Relaxed structures from a DFT study of these cases:
- cleavage on the (001) plane of MoSi2 (I4/mmm); C11b structure
- the (001) surface of MoSi2 (I4/mmm); C11b structure, cut between atomic planes 1.33 Å apart, with Si outermost on both sides

They can include metastable forms, forms that only their symmetry keeps from distorting, and reference structures, such as a clean host or a free molecule. Many lattices were held, and may come from another functional. Learned potentials proposed many of the starting structures, and made any amorphous part.

The crystal (MoSi2), relaxed in r2SCAN with the lattice free:
{"group": "I4/mmm", "cell": {"a": 3.202, "c": 7.817}, "sites": [["Mo", "2a", 0, 0, 0], ["Si", "4e", 0, 0, 0.3353]]}

A slab (4 Mo and 8 Si atoms), relaxed in r2SCAN with the first 4 atoms held:
12
Lattice="3.202 0 0 0 3.202 0 0 0 26.8" pbc="T T F"
Mo 0 0 11.446
Si 1.601 1.601 12.734
Si 0 0 14.067
Mo 1.601 1.601 15.355
Si 0 0 6.363
Mo 1.601 1.601 7.567
Si 0 0 8.849
Si 1.601 1.601 10.146
Si 0 0 16.655
Si 1.601 1.601 17.953
Mo 0 0 19.235
Si 1.601 1.601 20.439

The crystal (MoSi2), relaxed in PBEsol with the lattice free:
{"group": "I4/mmm", "cell": {"a": 3.192, "c": 7.824}, "sites": [["Mo", "2a", 0, 0, 0], ["Si", "4e", 0, 0, 0.3351]]}

The crystal (MoSi2), relaxed in RPBE with the lattice free:
{"group": "I4/mmm", "cell": {"a": 3.23, "c": 7.899}, "sites": [["Mo", "2a", 0, 0, 0], ["Si", "4e", 0, 0, 0.335]]}
